Relaxed structures from a DFT study of the gas-phase reaction RuO4 + Si(OOH)(OSiH3)3 → RuO3(OOSi(OSiH3)3)(OH); second reactant: a molecular model of a hydroperoxide, surface modeled: silica

They can include metastable forms and fragments. Learned potentials proposed many of the starting structures.

A free molecule (10 H, 9 O, 1 Ru and 4 Si atoms, singlet), relaxed in ωB97X-D3(BJ):
24
pbc="F F F"
Ru 0.953 1.412 -2.574
O 1.622 -0.245 -2.022
H 0.87 -0.809 -1.729
O 2.537 1.887 -2.691
O 0.381 1.183 -4.097
O 0.24 2.776 -1.944
O -0.621 0.709 -1.504
O -0.735 -0.683 -1.275
Si -0.839 -0.76 0.414
O -1.997 0.222 0.932
Si -2.245 1.857 0.9
H -0.941 2.556 1.026
H -2.925 2.252 -0.353
H -3.101 2.186 2.065
O -1.189 -2.296 0.72
Si -0.434 -3.595 1.402
H -1.347 -4.755 1.284
H -0.145 -3.314 2.83
H 0.835 -3.868 0.683
O 0.606 -0.388 1.023
Si 1.845 0.68 1.185
H 1.805 1.241 2.557
H 1.706 1.789 0.212
H 3.119 -0.036 0.958
